Relaxed structures from a DFT study of CH3C(CH2)O adsorbed on Ru(10-15)

They can include metastable forms and reference structures, such as a clean host or a free molecule. Learned potentials proposed many of the starting structures, and made any amorphous part.

A slab (C3H5ORu80), relaxed in rev-vdW-DF2 with the first 40 atoms held:
89
Lattice="12.5651 0 0 -1.1695 10.7792 0 0 0 25" pbc="T T F"
Ru 6.883 0.747 6
Ru 6.591 3.442 6
Ru 6.299 6.136 6
Ru 6.006 8.831 6
Ru 0.308 0.034 6.134
Ru 0.016 2.728 6.134
Ru -0.276 5.423 6.134
Ru -0.569 8.118 6.134
Ru 4.544 1.856 6.803
Ru 4.252 4.551 6.803
Ru 3.96 7.246 6.803
Ru 3.667 9.941 6.803
Ru 10.535 1.143 6.937
Ru 10.242 3.838 6.937
Ru 9.95 6.533 6.937
Ru 9.657 9.227 6.937
Ru 2.498 0.271 7.607
Ru 2.205 2.966 7.607
Ru 1.913 5.661 7.607
Ru 1.621 8.355 7.607
Ru 8.196 2.252 7.741
Ru 7.903 4.947 7.741
Ru 7.611 7.642 7.741
Ru 7.318 10.337 7.741
Ru 0.159 1.381 8.411
Ru -0.134 4.075 8.411
Ru -0.426 6.77 8.411
Ru -0.718 9.465 8.411
Ru 6.149 0.667 8.544
Ru 5.857 3.362 8.544
Ru 5.564 6.057 8.544
Ru 5.272 8.752 8.544
Ru 10.385 2.49 9.214
Ru 10.092 5.185 9.214
Ru 9.8 7.88 9.214
Ru 9.508 10.574 9.214
Ru 3.81 1.777 9.348
Ru 3.518 4.471 9.348
Ru 3.225 7.166 9.348
Ru 2.933 9.861 9.348
Ru 8.347 0.908 10.008
Ru 8.058 3.601 10.01
Ru 7.762 6.295 10.004
Ru 7.471 8.992 10.009
Ru 1.765 0.19 10.117
Ru 1.476 2.88 10.115
Ru 1.183 5.582 10.116
Ru 0.888 8.275 10.114
Ru 6.003 2.014 10.794
Ru 5.711 4.711 10.794
Ru 5.419 7.405 10.794
Ru 5.124 10.101 10.796
Ru 11.967 1.302 10.95
Ru 11.674 3.992 10.941
Ru 11.386 6.686 10.936
Ru 11.103 9.395 10.932
Ru 3.922 0.426 11.65
Ru 3.636 3.122 11.644
Ru 3.339 5.817 11.648
Ru 3.054 8.51 11.645
Ru 9.631 2.407 11.739
Ru 9.337 5.111 11.743
Ru 9.049 7.8 11.718
Ru 8.764 10.499 11.712
Ru 1.57 1.531 12.328
Ru 1.294 4.22 12.317
Ru 1.013 6.914 12.319
Ru 0.718 9.618 12.313
Ru 7.55 0.821 12.469
Ru 7.256 3.517 12.471
Ru 6.967 6.209 12.468
Ru 6.67 8.904 12.471
Ru 11.887 2.692 13.095
Ru 11.611 5.341 13.083
Ru 11.288 8.032 13.127
Ru 11.039 10.707 13.143
Ru 5.322 1.941 13.229
Ru 5.029 4.637 13.23
Ru 4.74 7.33 13.23
Ru 4.447 10.027 13.23
H 8.379 9.09 14.872
O 10.678 10.361 15.046
C 10.509 9.039 15.185
C 11.623 8.163 15.29
H 8.991 7.519 15.482
H 0.045 8.603 15.453
C 9.113 8.609 15.537
H 11.451 7.196 15.77
H 8.901 8.945 16.567

A slab (C3H5ORu80), relaxed in rev-vdW-DF2 with the first 40 atoms held:
89
Lattice="12.5651 0 0 -1.1695 10.7792 0 0 0 25" pbc="T T F"
Ru 6.883 0.747 6
Ru 6.591 3.442 6
Ru 6.299 6.136 6
Ru 6.006 8.831 6
Ru 0.308 0.034 6.134
Ru 0.016 2.728 6.134
Ru -0.276 5.423 6.134
Ru -0.569 8.118 6.134
Ru 4.544 1.856 6.803
Ru 4.252 4.551 6.803
Ru 3.96 7.246 6.803
Ru 3.667 9.941 6.803
Ru 10.535 1.143 6.937
Ru 10.242 3.838 6.937
Ru 9.95 6.533 6.937
Ru 9.657 9.227 6.937
Ru 2.498 0.271 7.607
Ru 2.205 2.966 7.607
Ru 1.913 5.661 7.607
Ru 1.621 8.355 7.607
Ru 8.196 2.252 7.741
Ru 7.903 4.947 7.741
Ru 7.611 7.642 7.741
Ru 7.318 10.337 7.741
Ru 0.159 1.381 8.411
Ru -0.134 4.075 8.411
Ru -0.426 6.77 8.411
Ru -0.718 9.465 8.411
Ru 6.149 0.667 8.544
Ru 5.857 3.362 8.544
Ru 5.564 6.057 8.544
Ru 5.272 8.752 8.544
Ru 10.385 2.49 9.214
Ru 10.092 5.185 9.214
Ru 9.8 7.88 9.214
Ru 9.508 10.574 9.214
Ru 3.81 1.777 9.348
Ru 3.518 4.471 9.348
Ru 3.225 7.166 9.348
Ru 2.933 9.861 9.348
Ru 8.349 0.905 10.009
Ru 8.055 3.601 10.005
Ru 7.765 6.296 10.01
Ru 7.469 8.989 10.008
Ru 1.765 0.192 10.118
Ru 1.472 2.885 10.114
Ru 1.182 5.58 10.116
Ru 0.89 8.281 10.115
Ru 6.002 2.013 10.794
Ru 5.711 4.71 10.793
Ru 5.419 7.406 10.795
Ru 5.126 10.101 10.796
Ru 11.983 1.29 10.932
Ru 11.679 3.996 10.936
Ru 11.382 6.69 10.941
Ru 11.09 9.379 10.951
Ru 3.923 0.424 11.649
Ru 3.638 3.122 11.646
Ru 3.34 5.814 11.646
Ru 3.051 8.51 11.645
Ru 9.634 2.406 11.717
Ru 9.339 5.095 11.743
Ru 9.045 7.8 11.74
Ru 8.765 10.489 11.713
Ru 1.593 1.538 12.315
Ru 1.304 4.24 12.319
Ru 0.999 6.932 12.317
Ru 0.693 9.618 12.328
Ru 7.547 0.821 12.47
Ru 7.259 3.517 12.468
Ru 6.964 6.208 12.47
Ru 6.673 8.903 12.47
Ru 11.871 2.662 13.128
Ru 11.609 5.359 13.084
Ru 11.31 8.004 13.095
Ru 11.032 10.774 13.142
Ru 5.325 1.942 13.229
Ru 5.029 4.636 13.23
Ru 4.737 7.33 13.23
Ru 4.447 10.025 13.23
H 9.25 1.003 14.861
O 11.771 0.252 15.045
C 11.32 1.506 15.185
C 12.218 2.602 15.292
C 9.864 1.624 15.533
H 0.712 2.386 15.458
H 9.511 2.663 15.484
H 11.839 3.509 15.771
H 9.725 1.244 16.56

A slab (C3H5ORu80), relaxed in rev-vdW-DF2 with the first 40 atoms held:
89
Lattice="12.5651 0 0 -1.1695 10.7792 0 0 0 25" pbc="T T F"
Ru 6.883 0.747 6
Ru 6.591 3.442 6
Ru 6.299 6.136 6
Ru 6.006 8.831 6
Ru 0.308 0.034 6.134
Ru 0.016 2.728 6.134
Ru -0.276 5.423 6.134
Ru -0.569 8.118 6.134
Ru 4.544 1.856 6.803
Ru 4.252 4.551 6.803
Ru 3.96 7.246 6.803
Ru 3.667 9.941 6.803
Ru 10.535 1.143 6.937
Ru 10.242 3.838 6.937
Ru 9.95 6.533 6.937
Ru 9.657 9.227 6.937
Ru 2.498 0.271 7.607
Ru 2.205 2.966 7.607
Ru 1.913 5.661 7.607
Ru 1.621 8.355 7.607
Ru 8.196 2.252 7.741
Ru 7.903 4.947 7.741
Ru 7.611 7.642 7.741
Ru 7.318 10.337 7.741
Ru 0.159 1.381 8.411
Ru -0.134 4.075 8.411
Ru -0.426 6.77 8.411
Ru -0.718 9.465 8.411
Ru 6.149 0.667 8.544
Ru 5.857 3.362 8.544
Ru 5.564 6.057 8.544
Ru 5.272 8.752 8.544
Ru 10.385 2.49 9.214
Ru 10.092 5.185 9.214
Ru 9.8 7.88 9.214
Ru 9.508 10.574 9.214
Ru 3.81 1.777 9.348
Ru 3.518 4.471 9.348
Ru 3.225 7.166 9.348
Ru 2.933 9.861 9.348
Ru 8.348 0.905 10.009
Ru 8.055 3.603 10.007
Ru 7.764 6.297 10.01
Ru 7.471 8.99 10.01
Ru 1.765 0.188 10.11
Ru 1.473 2.887 10.112
Ru 1.183 5.577 10.117
Ru 0.889 8.282 10.117
Ru 6.002 2.014 10.794
Ru 5.71 4.71 10.792
Ru 5.417 7.406 10.795
Ru 5.126 10.101 10.795
Ru 11.982 1.305 10.944
Ru 11.682 3.994 10.937
Ru 11.383 6.689 10.936
Ru 11.093 9.385 10.952
Ru 3.927 0.424 11.647
Ru 3.635 3.122 11.646
Ru 3.34 5.817 11.647
Ru 3.052 8.508 11.644
Ru 9.636 2.412 11.717
Ru 9.338 5.098 11.737
Ru 9.044 7.801 11.74
Ru 8.766 10.497 11.715
Ru 1.598 1.527 12.309
Ru 1.286 4.219 12.33
Ru 0.996 6.928 12.32
Ru 0.696 9.622 12.329
Ru 7.548 0.822 12.471
Ru 7.257 3.517 12.468
Ru 6.965 6.209 12.47
Ru 6.674 8.904 12.47
Ru 11.915 2.677 13.141
Ru 11.591 5.361 13.084
Ru 11.307 8.002 13.091
Ru 11.032 10.757 13.142
Ru 5.327 1.943 13.229
Ru 5.029 4.635 13.229
Ru 4.738 7.33 13.231
Ru 4.448 10.026 13.23
H 10.066 2.156 15.007
O 11.816 0.191 15.07
C 11.103 2.481 15.149
C 12.094 1.476 15.306
H 1.647 1.157 15.585
H 11.239 3.411 15.708
C 0.827 1.745 16.02
H 1.091 2.809 16.001
H 0.706 1.428 17.071

A slab (C3H5ORu80), relaxed in rev-vdW-DF2 with the first 40 atoms held:
89
Lattice="12.5651 0 0 -1.1695 10.7792 0 0 0 25" pbc="T T F"
Ru 6.883 0.747 6
Ru 6.591 3.442 6
Ru 6.299 6.136 6
Ru 6.006 8.831 6
Ru 0.308 0.034 6.134
Ru 0.016 2.728 6.134
Ru -0.276 5.423 6.134
Ru -0.569 8.118 6.134
Ru 4.544 1.856 6.803
Ru 4.252 4.551 6.803
Ru 3.96 7.246 6.803
Ru 3.667 9.941 6.803
Ru 10.535 1.143 6.937
Ru 10.242 3.838 6.937
Ru 9.95 6.533 6.937
Ru 9.657 9.227 6.937
Ru 2.498 0.271 7.607
Ru 2.205 2.966 7.607
Ru 1.913 5.661 7.607
Ru 1.621 8.355 7.607
Ru 8.196 2.252 7.741
Ru 7.903 4.947 7.741
Ru 7.611 7.642 7.741
Ru 7.318 10.337 7.741
Ru 0.159 1.381 8.411
Ru -0.134 4.075 8.411
Ru -0.426 6.77 8.411
Ru -0.718 9.465 8.411
Ru 6.149 0.667 8.544
Ru 5.857 3.362 8.544
Ru 5.564 6.057 8.544
Ru 5.272 8.752 8.544
Ru 10.385 2.49 9.214
Ru 10.092 5.185 9.214
Ru 9.8 7.88 9.214
Ru 9.508 10.574 9.214
Ru 3.81 1.777 9.348
Ru 3.518 4.471 9.348
Ru 3.225 7.166 9.348
Ru 2.933 9.861 9.348
Ru 8.349 0.907 10.01
Ru 8.056 3.601 10.01
Ru 7.764 6.294 10.009
Ru 7.47 8.992 10.007
Ru 1.768 0.187 10.117
Ru 1.474 2.892 10.117
Ru 1.181 5.577 10.11
Ru 0.888 8.276 10.112
Ru 6.002 2.016 10.795
Ru 5.711 4.712 10.795
Ru 5.417 7.404 10.794
Ru 5.126 10.099 10.792
Ru 11.968 1.299 10.936
Ru 11.397 6.695 10.944
Ru 11.097 9.383 10.938
Ru 11.678 3.995 10.951
Ru 3.924 0.427 11.647
Ru 3.637 3.119 11.644
Ru 3.342 5.813 11.647
Ru 3.05 8.512 11.646
Ru 9.629 2.411 11.74
Ru 9.351 5.107 11.716
Ru 9.051 7.802 11.716
Ru 8.753 10.488 11.737
Ru 1.581 1.538 12.32
Ru 1.281 4.232 12.329
Ru 1.013 6.917 12.309
Ru 0.702 9.608 12.33
Ru 7.55 0.82 12.47
Ru 7.259 3.514 12.47
Ru 6.963 6.211 12.471
Ru 6.672 8.906 12.468
Ru 11.892 2.612 13.092
Ru 11.619 5.366 13.142
Ru 11.33 8.066 13.142
Ru 11.007 10.75 13.084
Ru 5.323 1.941 13.231
Ru 5.033 4.636 13.23
Ru 4.742 7.332 13.229
Ru 4.444 10.024 13.229
H 9.48 7.536 15.007
O 11.24 5.577 15.07
C 10.515 7.866 15.147
C 11.511 6.865 15.303
H 1.068 6.564 15.57
H 10.648 8.797 15.707
C 0.245 7.14 16.015
H 0.499 8.208 16.002
H 0.131 6.813 17.064

A slab (C3H5ORu80), relaxed in rev-vdW-DF2 with the first 40 atoms held:
89
Lattice="12.5651 0 0 -1.1695 10.7792 0 0 0 25" pbc="T T F"
Ru 6.883 0.747 6
Ru 6.591 3.442 6
Ru 6.299 6.136 6
Ru 6.006 8.831 6
Ru 0.308 0.034 6.134
Ru 0.016 2.728 6.134
Ru -0.276 5.423 6.134
Ru -0.569 8.118 6.134
Ru 4.544 1.856 6.803
Ru 4.252 4.551 6.803
Ru 3.96 7.246 6.803
Ru 3.667 9.941 6.803
Ru 10.535 1.143 6.937
Ru 10.242 3.838 6.937
Ru 9.95 6.533 6.937
Ru 9.657 9.227 6.937
Ru 2.498 0.271 7.607
Ru 2.205 2.966 7.607
Ru 1.913 5.661 7.607
Ru 1.621 8.355 7.607
Ru 8.196 2.252 7.741
Ru 7.903 4.947 7.741
Ru 7.611 7.642 7.741
Ru 7.318 10.337 7.741
Ru 0.159 1.381 8.411
Ru -0.134 4.075 8.411
Ru -0.426 6.77 8.411
Ru -0.718 9.465 8.411
Ru 6.149 0.667 8.544
Ru 5.857 3.362 8.544
Ru 5.564 6.057 8.544
Ru 5.272 8.752 8.544
Ru 10.385 2.49 9.214
Ru 10.092 5.185 9.214
Ru 9.8 7.88 9.214
Ru 9.508 10.574 9.214
Ru 3.81 1.777 9.348
Ru 3.518 4.471 9.348
Ru 3.225 7.166 9.348
Ru 2.933 9.861 9.348
Ru 8.35 0.906 10.01
Ru 8.058 3.602 10.011
Ru 7.764 6.294 10.011
Ru 7.471 8.986 10.007
Ru 1.762 0.194 10.113
Ru 1.476 2.888 10.117
Ru 1.181 5.586 10.119
Ru 0.889 8.279 10.118
Ru 6.002 2.017 10.793
Ru 5.711 4.713 10.795
Ru 5.418 7.405 10.795
Ru 5.124 10.099 10.796
Ru 11.974 1.305 10.944
Ru 11.38 6.685 10.945
Ru 11.094 9.363 10.936
Ru 11.672 3.996 10.953
Ru 3.927 0.427 11.65
Ru 3.634 3.124 11.646
Ru 3.344 5.816 11.644
Ru 3.049 8.506 11.647
Ru 9.625 2.402 11.733
Ru 9.334 5.107 11.739
Ru 9.048 7.797 11.724
Ru 8.739 10.493 11.711
Ru 1.596 1.546 12.311
Ru 1.282 4.23 12.326
Ru 0.973 6.936 12.33
Ru 0.73 9.622 12.307
Ru 7.547 0.822 12.471
Ru 7.257 3.514 12.471
Ru 6.963 6.209 12.473
Ru 6.669 8.906 12.471
Ru 12.182 0.003 13.132
Ru 11.908 2.66 13.104
Ru 11.611 5.35 13.088
Ru 5.32 1.941 13.229
Ru 5.028 4.635 13.231
Ru 4.736 7.33 13.23
Ru 11.328 8.041 13.155
Ru 4.446 10.026 13.23
O 10.876 9.227 14.848
C 11.836 0.779 15.18
H 0.931 9.586 15.188
C -1.072 10.379 15.183
H 10.762 0.657 15.344
H 12.283 1.691 15.597
H 1.978 0.525 15.68
C 0.32 10.322 15.734
H 0.273 10.009 16.792
